Rb2Cu2SSe (Amm2)

Rb2Cu2SSe was built from Cs2Cu2SSe (Amm2; itself a constructed crystal) by replacing Cs by Rb.

Method
Our DFT code relaxed the cell in r2SCAN, with our DFT code's soft PAW datasets, plane waves to 500 eV, Gaussian smearing of 0.02 eV. That geometry also served for the hybrid HSE06 (our DFT code) and the hybrid HISS+SOC (our DFT code). A copy was also relaxed with PBEsol (our DFT code).

Computing times, on virtual CPUs of a shared AMD EPYC server
Method | k-points | One run
r2SCAN (our DFT code) | 5×5×5 | 62 s on 1 CPU
PBEsol (our DFT code) | 5×5×5 | 36 s on 1 CPU
r2SCAN+D3(BJ)-ATM (our DFT code) | 5×5×5 | 35 s on 1 CPU
TASK (VASP) | 5×5×5 | not given
HSE06 (our DFT code) | 3×3×3 | 42 s on 1 CPU
HISS+SOC (our DFT code) | 3×3×3 | 2.8 min on 2 CPUs
One run is the wall time to compute the 6-atom cell from scratch, at fixed geometry with those k-points, plus any analysis of its bands, orbitals and charges, which differs between methods.

The formation energy's elemental references include the S8 molecule. HISS is a doubly range-separated hybrid on PBE, with exact exchange only at middle range.

Properties
Property | Method and value
Band gap (eV) | r2SCAN gives 1.79, HSE06 gives 2.67, PBEsol gives 1.46, HISS+SOC gives 3.03
Formation energy (eV/atom) | r2SCAN gives −0.859, PBEsol gives −0.695
Volume per atom (Å³) | r2SCAN gives 31.52, PBEsol gives 30.69
Mean static permittivity | r2SCAN gives 7.1, PBEsol gives 8.1
Bulk modulus (GPa) | PBEsol gives 18
Harmonic-mean electron mass (m_e) | r2SCAN gives 0.386, PBEsol gives 0.351
Mean electronic permittivity | r2SCAN gives 4.03, PBEsol gives 4.54
Shear modulus (GPa) | PBEsol gives 8
Debye temperature from elasticity (K) | PBEsol gives 158
Highest TO phonon at Γ (cm⁻¹) | r2SCAN gives 405, PBEsol gives 413

In r2SCAN the gap is nearly direct. The cohesive energies that follow leave out zero-point motion and spin-orbit coupling. Auxiliary-field quantum Monte Carlo (AFQMC, in our DFT code with VASP) gives a cohesive energy of 3.26 ± 0.11 eV/atom at the r2SCAN geometry, while PBEsol gives 3.39, r2SCAN gives 3.31, Hartree-Fock gives 1.84 and the RPA on Hartree-Fock's orbitals gives 2.89.

Stability
At 0 K, r2SCAN finds no imaginary vibration at the zone centre.

Structure
The crystal is orthorhombic (Amm2). Its primitive cell in fractional coordinates:
a, b, c = 5.004, 7.831, 7.831 Å; α, β, γ = 38.04°, 90°, 90°
S 0.5 0.4805 0.4805
Cu 0.7488 0.3625 0.3625
Cu 0.2512 0.3625 0.3625
Se 0 0.2348 0.2348
Rb 0 0.0023 0.0023
Rb 0.5 0.7083 0.7083